Relaxed structures from a DFT study of atomic C adsorbed on Ru(0001) precovered with 5.9 N per nm²

They can include metastable forms and reference structures, such as a clean host or a free molecule. Learned potentials proposed many of the starting structures, and made any amorphous part.

A slab (CN6Ru64), relaxed in rev-vdW-DF2 with the first 32 atoms held:
71
Lattice="10.8425 0 0 -5.4212 9.3898 0 0 0 20" pbc="T T F"
Ru 0 1.565 6
Ru 2.711 1.565 6
Ru 5.421 1.565 6
Ru 8.132 1.565 6
Ru -1.355 3.912 6
Ru 1.355 3.912 6
Ru 4.066 3.912 6
Ru 6.777 3.912 6
Ru -2.711 6.26 6
Ru 0 6.26 6
Ru 2.711 6.26 6
Ru 5.421 6.26 6
Ru -4.066 8.607 6
Ru -1.355 8.607 6
Ru 1.355 8.607 6
Ru 4.066 8.607 6
Ru 1.355 0.783 8.138
Ru 4.066 0.783 8.138
Ru 6.777 0.783 8.138
Ru 9.487 0.783 8.138
Ru 0 3.13 8.138
Ru 2.711 3.13 8.138
Ru 5.421 3.13 8.138
Ru 8.132 3.13 8.138
Ru -1.355 5.477 8.138
Ru 1.355 5.477 8.138
Ru 4.066 5.477 8.138
Ru 6.777 5.477 8.138
Ru -2.711 7.825 8.138
Ru 0 7.825 8.138
Ru 2.711 7.825 8.138
Ru 5.421 7.825 8.138
Ru 2.719 6.249 10.246
Ru 2.724 1.548 10.283
Ru 0.006 1.569 10.255
Ru 5.421 1.558 10.26
Ru 8.145 1.564 10.288
Ru -1.35 3.907 10.254
Ru 1.337 3.905 10.293
Ru 4.068 3.926 10.305
Ru 6.767 3.919 10.271
Ru 0.008 6.242 10.271
Ru -2.71 6.253 10.283
Ru 5.41 6.252 10.255
Ru -4.059 8.627 10.288
Ru -1.355 8.629 10.277
Ru 1.359 8.62 10.274
Ru 4.063 8.589 10.284
Ru 9.443 0.708 12.399
Ru 6.865 0.779 12.393
Ru 8.079 3.148 12.384
Ru 2.695 3.164 12.399
Ru 5.455 3.165 12.386
Ru -1.356 5.518 12.385
Ru 1.342 5.459 12.393
Ru 6.794 5.462 12.382
Ru -2.732 7.799 12.383
Ru 0.035 7.773 12.372
Ru 2.673 7.888 12.4
Ru 5.448 7.864 12.392
Ru 1.34 0.773 12.455
Ru 4.093 0.783 12.532
Ru -0.01 3.15 12.478
Ru 4.066 5.455 12.477
N -0.097 1.478 13.529
N 5.616 1.669 13.523
N -1.457 3.987 13.487
N 2.611 6.305 13.498
N 5.523 6.308 13.491
C -1.338 8.408 13.507
N 2.687 1.706 13.552

A slab (CN6Ru64), relaxed in rev-vdW-DF2 with the first 32 atoms held:
71
Lattice="10.8425 0 0 -5.4212 9.3898 0 0 0 20" pbc="T T F"
Ru 0 1.565 6
Ru 2.711 1.565 6
Ru 5.421 1.565 6
Ru 8.132 1.565 6
Ru -1.355 3.912 6
Ru 1.355 3.912 6
Ru 4.066 3.912 6
Ru 6.777 3.912 6
Ru -2.711 6.26 6
Ru 0 6.26 6
Ru 2.711 6.26 6
Ru 5.421 6.26 6
Ru -4.066 8.607 6
Ru -1.355 8.607 6
Ru 1.355 8.607 6
Ru 4.066 8.607 6
Ru 1.355 0.783 8.138
Ru 4.066 0.783 8.138
Ru 6.777 0.783 8.138
Ru 9.487 0.783 8.138
Ru 0 3.13 8.138
Ru 2.711 3.13 8.138
Ru 5.421 3.13 8.138
Ru 8.132 3.13 8.138
Ru -1.355 5.477 8.138
Ru 1.355 5.477 8.138
Ru 4.066 5.477 8.138
Ru 6.777 5.477 8.138
Ru -2.711 7.825 8.138
Ru 0 7.825 8.138
Ru 2.711 7.825 8.138
Ru 5.421 7.825 8.138
Ru -1.354 3.912 10.243
Ru 2.718 6.265 10.248
Ru 5.414 6.265 10.248
Ru -0.009 1.57 10.281
Ru 2.728 1.556 10.266
Ru 5.405 1.558 10.268
Ru 8.141 1.565 10.283
Ru 1.348 3.917 10.277
Ru 4.069 3.918 10.305
Ru 6.78 3.918 10.279
Ru -2.71 6.25 10.272
Ru 0.001 6.249 10.271
Ru -4.07 8.611 10.295
Ru -1.355 8.628 10.288
Ru 1.365 8.612 10.295
Ru 4.067 8.597 10.251
Ru 1.309 0.795 12.384
Ru 6.826 0.793 12.386
Ru 9.489 0.808 12.387
Ru 0.023 3.12 12.389
Ru 8.113 3.123 12.386
Ru 2.672 3.17 12.386
Ru 5.46 3.168 12.387
Ru -1.357 5.506 12.387
Ru 1.341 5.465 12.384
Ru 6.798 5.464 12.384
Ru -2.735 7.776 12.38
Ru 0.027 7.774 12.379
Ru 4.065 0.791 12.546
Ru 4.067 5.428 12.478
Ru 2.672 7.852 12.482
Ru 5.46 7.852 12.483
N -1.351 3.914 13.449
N 2.55 1.666 13.52
N 5.585 1.662 13.52
N 2.599 6.193 13.54
N 5.541 6.191 13.537
C -1.351 8.412 13.506
N 4.068 8.74 13.542

A slab (CN6Ru64), relaxed in rev-vdW-DF2 with the first 32 atoms held:
71
Lattice="10.8425 0 0 -5.4212 9.3898 0 0 0 20" pbc="T T F"
Ru 0 1.565 6
Ru 2.711 1.565 6
Ru 5.421 1.565 6
Ru 8.132 1.565 6
Ru -1.355 3.912 6
Ru 1.355 3.912 6
Ru 4.066 3.912 6
Ru 6.777 3.912 6
Ru -2.711 6.26 6
Ru 0 6.26 6
Ru 2.711 6.26 6
Ru 5.421 6.26 6
Ru -4.066 8.607 6
Ru -1.355 8.607 6
Ru 1.355 8.607 6
Ru 4.066 8.607 6
Ru 1.355 0.783 8.138
Ru 4.066 0.783 8.138
Ru 6.777 0.783 8.138
Ru 9.487 0.783 8.138
Ru 0 3.13 8.138
Ru 2.711 3.13 8.138
Ru 5.421 3.13 8.138
Ru 8.132 3.13 8.138
Ru -1.355 5.477 8.138
Ru 1.355 5.477 8.138
Ru 4.066 5.477 8.138
Ru 6.777 5.477 8.138
Ru -2.711 7.825 8.138
Ru 0 7.825 8.138
Ru 2.711 7.825 8.138
Ru 5.421 7.825 8.138
Ru 1.351 3.897 10.248
Ru 0.011 1.581 10.296
Ru 2.723 1.561 10.3
Ru 5.42 1.564 10.257
Ru 8.13 1.57 10.26
Ru -1.338 3.904 10.253
Ru 4.061 3.898 10.286
Ru 6.781 3.913 10.291
Ru 0.003 6.243 10.287
Ru -2.719 6.279 10.297
Ru 2.719 6.26 10.271
Ru 5.417 6.277 10.259
Ru -4.08 8.59 10.278
Ru -1.352 8.603 10.256
Ru 1.344 8.617 10.28
Ru 4.076 8.595 10.274
Ru 1.365 0.815 12.396
Ru 6.84 0.796 12.388
Ru 9.464 0.827 12.378
Ru 2.739 3.111 12.399
Ru 8.118 3.12 12.382
Ru 5.426 3.165 12.388
Ru 4.046 5.433 12.384
Ru 6.792 5.448 12.391
Ru -1.39 5.513 12.39
Ru 1.401 5.535 12.395
Ru 0.052 7.747 12.397
Ru 2.62 7.818 12.384
Ru 4.078 0.799 12.472
Ru 0.005 3.114 12.486
Ru -2.685 7.824 12.454
Ru 5.4 7.814 12.538
N 5.53 1.635 13.487
N -1.451 3.965 13.499
N 1.467 3.954 13.497
N 5.42 6.067 13.524
N -1.238 8.516 13.532
N -4.025 8.73 13.546
C 3.866 8.723 13.509

A slab (CN6Ru64), relaxed in rev-vdW-DF2 with the first 32 atoms held:
71
Lattice="10.8425 0 0 -5.4212 9.3898 0 0 0 20" pbc="T T F"
Ru 0 1.565 6
Ru 2.711 1.565 6
Ru 5.421 1.565 6
Ru 8.132 1.565 6
Ru -1.355 3.912 6
Ru 1.355 3.912 6
Ru 4.066 3.912 6
Ru 6.777 3.912 6
Ru -2.711 6.26 6
Ru 0 6.26 6
Ru 2.711 6.26 6
Ru 5.421 6.26 6
Ru -4.066 8.607 6
Ru -1.355 8.607 6
Ru 1.355 8.607 6
Ru 4.066 8.607 6
Ru 1.355 0.783 8.138
Ru 4.066 0.783 8.138
Ru 6.777 0.783 8.138
Ru 9.487 0.783 8.138
Ru 0 3.13 8.138
Ru 2.711 3.13 8.138
Ru 5.421 3.13 8.138
Ru 8.132 3.13 8.138
Ru -1.355 5.477 8.138
Ru 1.355 5.477 8.138
Ru 4.066 5.477 8.138
Ru 6.777 5.477 8.138
Ru -2.711 7.825 8.138
Ru 0 7.825 8.138
Ru 2.711 7.825 8.138
Ru 5.421 7.825 8.138
Ru -2.718 6.268 10.248
Ru 2.71 6.256 10.249
Ru -0.011 1.562 10.258
Ru 2.716 1.554 10.276
Ru 5.418 1.564 10.293
Ru 8.151 1.558 10.257
Ru -1.349 3.908 10.28
Ru 1.361 3.924 10.284
Ru 4.065 3.918 10.252
Ru 6.766 3.929 10.277
Ru 5.411 6.245 10.284
Ru -0.012 6.269 10.285
Ru -4.049 8.604 10.293
Ru -1.367 8.601 10.255
Ru 1.375 8.609 10.294
Ru 4.057 8.632 10.294
Ru 1.398 0.786 12.387
Ru 4.065 0.805 12.384
Ru 6.753 0.786 12.391
Ru 2.696 3.077 12.383
Ru 5.453 3.112 12.386
Ru 0.047 3.208 12.39
Ru 8.095 3.178 12.382
Ru -1.317 5.407 12.396
Ru 1.264 5.473 12.399
Ru 6.755 5.466 12.397
Ru 0.047 7.839 12.395
Ru 5.46 7.788 12.382
Ru 9.494 0.821 12.54
Ru 4.082 5.465 12.473
Ru -2.729 7.836 12.482
Ru 2.688 7.802 12.462
N 0.193 1.691 13.522
N 7.978 1.683 13.524
N 4.08 3.783 13.487
N -2.715 6.144 13.496
N 2.575 6.199 13.535
C 4.171 8.52 13.525
N -1.263 8.668 13.497
